Relaxed surfaces of CoNiGa2 (Fm-3m)

Miller indices refer to the conventional cell with roughly a = 5.7 Å. A slab's termination, or an adsorbate's site, needn't be the most stable one. Unless it was free, the lattice is the bulk crystal's, which may come from another functional.

A (110) slab (4 Co, 8 Ga and 4 Ni atoms, net moment 0.4 μB), relaxed in RPBE:
16
Lattice="4.1497 0 0 0 5.8685 0 0 0 20.2445" pbc="T T F"
Ga 2.075 1.456 6.833
Ga 2.075 4.413 6.833
Co 0 0 7.121
Ni 0 2.934 7.114
Ni 2.075 0 9.131
Ga 0 1.466 9.069
Co 2.075 2.934 9.14
Ga 0 4.403 9.069
Co 0 0 11.105
Ni 0 2.934 11.113
Ga 2.075 1.468 11.176
Ga 2.075 4.4 11.176
Ni 2.075 0 13.131
Co 2.075 2.934 13.124
Ga 0 1.479 13.412
Ga 0 4.39 13.412

A (110) slab with H added as an adsorbate (8 Co, 16 Ga, 1 H and 8 Ni atoms, net moment 1.6 μB), relaxed in RPBE with the first 16 atoms held:
33
Lattice="4.1497 5.8685 0 -4.1497 5.8685 0 0 0 20.2445" pbc="T T F"
Ga -2.075 4.413 5.582
Ga 2.075 4.413 5.582
Ga -2.075 7.324 5.582
Ga 2.075 7.324 5.582
Co 0 0 5.87
Ni 0 2.934 5.863
Co 0 5.869 5.87
Ni 0 8.803 5.863
Ga 0 1.466 7.819
Ga 0 4.403 7.819
Ga 0 7.334 7.819
Ga 0 10.271 7.819
Co -2.075 2.934 7.889
Co 2.075 2.934 7.889
Ni -2.075 5.869 7.881
Ni 2.075 5.869 7.881
Ni -0.003 2.938 9.868
Ga -2.075 4.427 9.935
Ga 2.074 4.375 9.934
Co 0.007 5.875 9.86
Co 4.14 5.87 9.863
Ga -2.077 7.331 9.892
Ga 2.078 7.337 9.923
Ni 0.001 8.803 9.866
Co -2.082 2.996 11.868
Ni 2.067 5.808 11.878
Ni -2.094 5.947 11.921
Co -2.092 8.67 11.904
Ga -0.099 1.479 12.099
Ga 0.093 7.348 12.083
Ga 0.006 4.375 12.177
Ga -0.024 10.243 12.178
H -1.926 7.342 12.919

A (110) slab with H added as an adsorbate (8 Co, 16 Ga, 1 H and 8 Ni atoms, net moment 1.9 μB), relaxed in RPBE with the first 16 atoms held:
33
Lattice="4.1497 5.8685 0 -4.1497 5.8685 0 0 0 20.2445" pbc="T T F"
Ga -2.075 4.413 5.582
Ga 2.075 4.413 5.582
Ga -2.075 7.324 5.582
Ga 2.075 7.324 5.582
Co 0 0 5.87
Ni 0 2.934 5.863
Co 0 5.869 5.87
Ni 0 8.803 5.863
Ga 0 1.466 7.819
Ga 0 4.403 7.819
Ga 0 7.334 7.819
Ga 0 10.271 7.819
Co -2.075 2.934 7.889
Co 2.075 2.934 7.889
Ni -2.075 5.869 7.881
Ni 2.075 5.869 7.881
Co 0 0 9.858
Ni -0.028 2.934 9.87
Ga -2.074 4.423 9.928
Ga 2.076 4.391 9.912
Co 0 5.868 9.858
Ga -2.073 7.346 9.912
Ga 2.075 7.314 9.928
Ni 0.031 8.803 9.872
Co -2.075 2.934 11.903
Co 2.074 2.934 11.853
Ni 2.075 5.828 11.877
Ni -2.075 5.909 11.877
Ga 0 1.493 12.147
Ga 0 4.375 12.147
Ga 0 7.363 12.15
Ga 0 10.243 12.15
H -2.04 2.934 13.401

A (110) slab with CH3 added as an adsorbate (1 C, 8 Co, 16 Ga, 3 H and 8 Ni atoms, net moment 1.8 μB), relaxed in RPBE with the first 16 atoms held:
36
Lattice="4.1497 5.8685 0 -4.1497 5.8685 0 0 0 20.2445" pbc="T T F"
Ga -2.075 4.413 5.582
Ga 2.075 4.413 5.582
Ga -2.075 7.324 5.582
Ga 2.075 7.324 5.582
Co 0 0 5.87
Ni 0 2.934 5.863
Co 0 5.869 5.87
Ni 0 8.803 5.863
Ga 0 1.466 7.819
Ga 0 4.403 7.819
Ga 0 7.334 7.819
Ga 0 10.271 7.819
Co -2.075 2.934 7.889
Co 2.075 2.934 7.889
Ni -2.075 5.869 7.881
Ni 2.075 5.869 7.881
Co -0.002 0.002 9.848
Co 0 5.868 9.848
Ni 0.025 2.934 9.869
Ga -2.076 4.398 9.9
Ga 2.074 7.339 9.904
Ni -0.024 8.803 9.868
Ga 2.075 4.391 9.962
Ga -2.075 7.344 9.958
Co 2.067 8.808 11.838
Ni -2.08 5.834 11.862
Ni 2.07 5.9 11.867
Ga -0.029 1.483 12.113
Ga -0.024 4.391 12.106
Ga 0.018 7.346 12.111
Co -2.078 8.789 12.068
Ga 0.012 10.264 12.107
C -2.024 8.759 14.135
H 1.426 3.633 14.534
H -2.303 7.765 14.503
H -1.022 8.998 14.515

A (110) slab with CH3 added as an adsorbate (1 C, 8 Co, 16 Ga, 3 H and 8 Ni atoms, net moment 2.2 μB), relaxed in RPBE with the first 16 atoms held:
36
Lattice="4.1497 5.8685 0 -4.1497 5.8685 0 0 0 20.2445" pbc="T T F"
Ga -2.075 4.413 5.582
Ga 2.075 4.413 5.582
Ga -2.075 7.324 5.582
Ga 2.075 7.324 5.582
Co 0 0 5.87
Ni 0 2.934 5.863
Co 0 5.869 5.87
Ni 0 8.803 5.863
Ga 0 1.466 7.819
Ga 0 4.403 7.819
Ga 0 7.334 7.819
Ga 0 10.271 7.819
Co -2.075 2.934 7.889
Co 2.075 2.934 7.889
Ni -2.075 5.869 7.881
Ni 2.075 5.869 7.881
Ni 0.001 2.935 9.847
Ni 0.003 8.801 9.847
Ga 2.077 4.398 9.902
Co -4.132 5.869 9.865
Co -0.016 5.869 9.867
Ga 2.077 7.338 9.905
Ga -2.073 4.429 9.966
Ga -2.073 7.312 9.959
Co 2.083 2.948 11.847
Ni 2.085 5.863 11.855
Co 2.083 8.79 11.851
Ga -0.026 1.487 12.092
Ga 0.035 4.382 12.093
Ni -2.067 5.891 12.141
Ga 0.044 7.352 12.095
Ga -0.017 10.246 12.092
C -2.121 5.941 14.18
H -3.131 5.71 14.543
H -1.833 6.934 14.542
H -1.427 5.188 14.574
